Relaxed structures: GaAs0.5Sb0.5/Al0.3125Ga0.6875As0.75Sb0.25 on In0.5625Ga0.4375As(001)

Each layer is strained to the substrate's lattice, and an alloy is one quasirandom cell.

Bulk GaAs0.5Sb0.5, strained in its (001) plane (8 As, 16 Ga and 8 Sb atoms), relaxed in r2SCAN+rVV10:
32
Lattice="8.3382 0 0 0 8.3382 0 0 0 11.721" pbc="T T T"
Ga 8.231 4.06 0.738
Ga 8.329 0.09 0.835
Ga 4.294 4.168 0.84
Ga 4.168 0.008 0.933
Sb 2.061 4.149 2.24
As 2.049 0.038 2.252
As 6.281 0.025 2.25
As 6.296 4.138 2.258
Ga 6.347 6.259 3.577
Ga 6.265 2.073 3.662
Ga 1.973 6.366 3.662
Ga 2.08 1.989 3.751
As 4.201 2.042 5.07
As 8.312 2.056 5.074
Sb 4.188 6.277 5.088
As 8.301 6.29 5.072
Ga 8.331 4.17 6.388
Ga 8.247 0.009 6.491
Ga 4.17 4.044 6.488
Ga 4.278 0.108 6.591
Sb 2.062 0.034 8.017
As 6.295 0.046 7.997
Sb 2.049 4.128 8.007
Sb 6.284 4.143 8.007
Ga 6.259 6.375 9.409
Ga 6.358 1.981 9.523
Ga 2.089 6.248 9.522
Ga 1.962 2.081 9.637
Sb 4.195 2.057 11.038
Sb 4.211 6.288 11.038
Sb 8.305 6.275 11.031
As 8.292 2.043 11.051

Bulk Al0.3125Ga0.6875As0.75Sb0.25, strained in its (001) plane (5 Al, 12 As, 11 Ga and 4 Sb atoms), relaxed in r2SCAN+rVV10:
32
Lattice="8.3382 0 0 0 8.3382 0 0 0 11.3177" pbc="T T T"
Ga 0.087 4.177 0.643
Ga 4.086 4.16 0.612
Al 0.009 0.002 0.749
Ga 4.163 0.017 0.724
As 2.103 0.014 2.095
As 6.236 0.021 2.085
As 2.106 4.153 2.097
Sb 6.237 4.162 2.105
Al 2.185 6.274 3.424
Al 2.099 2.056 3.504
Ga 6.155 6.371 3.511
Al 6.244 1.963 3.592
As 0.019 2.004 4.906
As 4.153 2.04 4.924
Sb 0.01 6.294 4.922
As 4.149 6.304 4.928
Ga 4.17 4.169 6.223
Al 8.333 4.041 6.268
Ga 4.154 0.01 6.398
Ga 0.012 0.072 6.47
As 2.096 0.021 7.812
As 6.24 0.023 7.819
Sb 2.099 4.16 7.809
Sb 6.235 4.157 7.813
Ga 2.084 6.367 9.25
Ga 2.1 1.983 9.274
Ga 6.237 1.999 9.298
Ga 6.256 6.351 9.271
As 0.017 2.044 10.647
As 4.153 2.04 10.639
As 0.019 6.304 10.642
As 4.152 6.305 10.632

A superlattice of the two layers (9 Al, 32 As, 39 Ga and 16 Sb atoms), relaxed in r2SCAN:
96
Lattice="8.3382 0 0 0 8.3382 0 0 0 34.5614" pbc="T T T"
Ga 4.252 4.164 0.713
Ga 4.152 0.009 0.797
Ga 0.019 0.106 0.839
Ga 8.251 4.044 0.753
As 2.084 0.042 2.219
As 6.253 0.032 2.171
Sb 2.083 4.145 2.223
As 6.25 4.132 2.178
Ga 6.319 6.259 3.509
Ga 6.237 2.072 3.606
Ga 1.992 6.37 3.628
Ga 2.103 1.986 3.726
As 8.304 2.055 5.017
As 8.29 6.291 5.008
As 4.206 2.041 5.061
Sb 4.193 6.279 5.069
Ga 8.327 4.171 6.345
Ga 8.243 0.007 6.449
Ga 4.172 4.047 6.472
Ga 4.28 0.105 6.576
Sb 2.056 0.033 7.997
As 6.3 0.044 7.979
Sb 2.043 4.131 7.987
Sb 6.289 4.144 7.987
Ga 6.26 6.375 9.395
Ga 6.36 1.981 9.508
Ga 2.087 6.25 9.517
Ga 1.964 2.081 9.628
As 8.289 2.043 11.044
Sb 4.203 2.055 11.041
Sb 4.216 6.29 11.039
Sb 8.298 6.279 11.028
Ga 8.225 4.06 12.455
Ga 8.323 0.093 12.562
Ga 4.305 4.169 12.572
Ga 4.18 0.007 12.674
Sb 2.056 4.149 13.95
As 2.043 0.04 13.973
As 6.293 0.026 14.019
As 6.307 4.139 14.01
Ga 6.275 2.081 15.445
Ga 6.371 6.252 15.362
Ga 1.962 6.363 15.374
Ga 2.068 1.997 15.469
As 4.163 2.054 16.805
Sb 4.159 6.272 16.807
As 0.008 2.063 16.866
As 0.008 6.284 16.865
Ga 4.073 4.055 18.226
Ga 0.09 4.167 18.213
Al 8.333 0.011 18.282
Ga 4.187 0.102 18.299
As 2.097 0.033 19.651
As 6.251 0.046 19.676
As 2.091 4.131 19.701
Sb 6.242 4.143 19.697
Al 2.188 6.283 20.997
Al 2.082 2.045 21.114
Ga 6.147 6.373 21.086
Al 6.26 1.966 21.211
As 0.021 2 22.539
As 4.151 2.037 22.527
Sb 0.01 6.294 22.505
As 4.146 6.305 22.52
Ga 4.167 4.17 23.836
Al 8.335 4.049 23.882
Ga 4.151 0.006 24.009
Ga 0.011 0.058 24.085
As 2.096 0.016 25.435
As 6.239 0.018 25.44
Sb 2.097 4.164 25.432
Sb 6.236 4.16 25.436
Ga 2.098 1.982 26.902
Ga 6.236 1.995 26.927
Ga 2.086 6.367 26.887
Ga 6.254 6.354 26.907
As 0.018 2.038 28.288
As 4.149 2.032 28.28
As 0.021 6.308 28.286
As 4.151 6.308 28.276
Ga 0.088 4.176 29.604
Ga 4.09 4.159 29.57
Al 0.017 0.002 29.727
Ga 4.156 0.013 29.705
As 2.102 0.011 31.108
As 6.239 0.02 31.062
As 2.111 4.155 31.057
Sb 6.238 4.165 31.069
Al 2.189 6.247 32.427
Al 2.103 2.085 32.495
Ga 6.159 6.369 32.492
Al 6.238 1.97 32.559
As 0.006 2.048 33.876
As 4.164 2.06 33.918
Sb 0.004 6.27 33.926
As 4.165 6.28 33.928
